Relaxed crystal structures

SnS (P4/nmm), relaxed in r2SCAN+rVV10:
{"group": "P4/nmm", "origin": 2, "cell": {"a": 4.032, "c": 6.291}, "sites": [["Sn", "2c", 0.25, 0.25, 0.24], ["S", "2c", 0.25, 0.25, 0.8325]]}

SnS (P63mc), relaxed in r2SCAN+rVV10:
{"group": "P6_3mc", "cell": {"a": 3.911, "c": 15.845}, "sites": [["S", "2b", "1/3", "2/3", 0.0886], ["Sn", "2a", 0, 0, 0.1708], ["Sn", "2b", "1/3", "2/3", 0.8211], ["S", "2b", "1/3", "2/3", 0.4033]]}

SnS (Cmmm), relaxed in r2SCAN+rVV10:
{"group": "Cmmm", "cell": {"a": 4.02, "b": 17.527, "c": 4.03}, "sites": [["S", "2a", 0, 0, 0], ["Sn", "2c", 0.5, 0, 0.5], ["Sn", "4i", 0, 0.1653, 0], ["S", "4j", 0.5, 0.1557, 0.5]]}

SnS (I41/amd), relaxed in r2SCAN+rVV10:
{"group": "I4_1/amd", "origin": 2, "cell": {"a": 4.063, "c": 23.155}, "sites": [["Sn", "8e", 0, 0.25, 0.0627], ["S", "8e", 0, 0.25, 0.1739]]}

SnS (Pnma), relaxed in r2SCAN+rVV10:
{"group": "Pnma", "cell": {"a": 8.414, "b": 3.935, "c": 5.91}, "sites": [["Sn", "4c", 0.119, 0.25, 0.6781], ["S", "4c", 0.1735, 0.25, 0.118]]}
